Relaxed point defects in La5Sn4 (Pnma)

Each is one defect in a periodic cell, named by the atoms that it adds and removes. Nearby atoms may have rearranged, and its site needn't be the most stable one. Unless it was free, the lattice is the bulk crystal's, which may come from another functional.

One La vacancy (La39Sn32, net moment 4.4 μB), relaxed in r2SCAN:
71
Lattice="-8.5744 0 8.6494 0 0 17.2988 -17.1489 16.3669 17.2988" pbc="T T T"
Sn -2.395 0.746 4.021
La -4.207 1.72 7.19
Sn -6.701 0.566 8.978
La -9.481 1.994 9.993
La -9.481 6.19 9.993
La -5.375 1.957 11.53
Sn -7.92 4.092 12.191
Sn -2.426 0.756 12.749
Sn -10.969 7.437 12.67
La -11.117 4.092 12.973
Sn -5.777 4.092 14.189
La -11.899 10.042 14.347
La -8.39 1.623 14.555
La -8.39 6.561 14.555
La -4.082 1.634 15.745
La -12.782 6.464 15.839
Sn -10.09 4.092 16.16
Sn -13.629 12.275 16.31
Sn -10.526 8.904 17.02
La -6.795 4.092 17.37
Sn -6.718 0.726 17.571
Sn -15.275 7.618 17.627
Sn -12.179 4.092 18.245
Sn -15.725 12.275 18.477
La -9.63 1.879 18.706
La -9.63 6.305 18.706
La -13.156 9.851 18.842
La -17.417 9.809 20.049
La -17.417 14.741 20.049
La -5.318 1.873 20.248
La -13.949 6.226 20.179
Sn -20.019 12.275 20.446
Sn -7.877 4.092 20.675
Sn -11 7.427 21.398
La -11.088 4.092 21.581
La -14.72 12.275 21.658
Sn -14.788 8.89 21.888
Sn -17.925 12.275 22.583
Sn -5.792 4.092 22.76
La -11.896 10.075 23.031
La -20.474 14.508 22.996
La -8.334 1.728 23.272
La -8.334 6.455 23.272
La -12.657 6.549 24.395
La -16.185 10.085 24.55
La -16.185 14.465 24.55
Sn -10.217 4.092 24.733
Sn -13.632 12.275 24.989
Sn -10.511 8.877 25.717
Sn -19.101 15.646 25.669
La -19.018 12.275 25.904
Sn -15.293 7.458 26.221
Sn -12.166 4.092 26.938
Sn -15.746 12.275 27.131
La -13.163 9.841 27.503
La -21.731 14.7 27.492
La -17.462 9.833 28.729
La -17.462 14.717 28.729
La -13.892 6.31 28.898
Sn -20.023 12.275 29.1
La -14.72 12.275 30.304
Sn -14.84 8.912 30.533
Sn -23.362 15.661 30.537
Sn -17.935 12.275 31.228
La -20.471 14.475 31.68
La -16.203 10.111 33.183
La -16.203 14.439 33.183
Sn -19.085 15.674 34.366
La -19.011 12.275 34.574
La -21.737 14.709 36.153
Sn -23.414 15.638 39.182

One Sn vacancy (La40Sn31, net moment 4.3 μB), relaxed in r2SCAN:
71
Lattice="-8.5744 0 8.6494 0 0 17.2988 -17.1489 16.3669 17.2988" pbc="T T T"
Sn -2.321 0.794 4.061
La -4.055 1.705 7.107
La -6.801 4.092 8.589
Sn -6.737 0.77 8.923
La -9.693 1.847 9.897
La -9.693 6.336 9.897
La -5.378 1.907 11.629
Sn -2.46 0.728 12.698
Sn -10.895 7.389 12.711
La -10.94 4.092 12.922
Sn -5.893 4.092 14.121
La -11.896 10.063 14.334
La -8.37 1.541 14.711
La -8.37 6.643 14.711
La -4.114 1.668 15.713
La -12.629 6.478 15.757
Sn -10.041 4.092 16.1
Sn -13.629 12.275 16.296
Sn -10.523 8.896 17.014
La -6.802 4.092 17.312
Sn -6.709 0.702 17.586
Sn -15.312 7.414 17.572
Sn -12.232 4.092 18.314
Sn -15.741 12.275 18.463
La -9.641 1.915 18.7
La -9.641 6.268 18.7
La -13.156 9.834 18.836
La -17.444 9.842 20.062
La -17.444 14.708 20.062
La -5.288 1.905 20.227
La -13.952 6.276 20.278
Sn -20.032 12.275 20.428
Sn -7.878 4.092 20.62
Sn -11.035 7.456 21.348
La -11.12 4.092 21.55
La -14.73 12.275 21.63
Sn -14.825 8.917 21.889
Sn -17.931 12.275 22.582
Sn -5.711 4.092 22.776
La -11.921 10.107 22.991
La -20.47 14.488 22.984
La -8.352 1.687 23.118
La -8.352 6.496 23.118
La -12.688 6.516 24.362
La -16.199 10.125 24.549
La -16.199 14.425 24.549
Sn -10.072 4.092 24.702
Sn -13.639 12.275 24.959
Sn -10.563 8.939 25.663
Sn -19.097 15.654 25.663
La -19.025 12.275 25.904
Sn -15.283 7.481 26.235
Sn -12.183 4.092 26.936
Sn -15.76 12.275 27.142
La -13.188 9.876 27.478
La -21.73 14.716 27.485
La -17.45 9.846 28.716
La -17.45 14.704 28.716
La -13.863 6.279 28.876
Sn -20.036 12.275 29.065
La -14.731 12.275 30.304
Sn -14.802 8.899 30.531
Sn -23.399 15.633 30.538
Sn -17.917 12.275 31.25
La -20.495 14.443 31.64
La -16.19 10.075 33.2
La -16.19 14.475 33.2
Sn -19.137 15.611 34.312
La -19.017 12.275 34.553
La -21.762 14.674 36.128
Sn -23.377 15.651 39.181
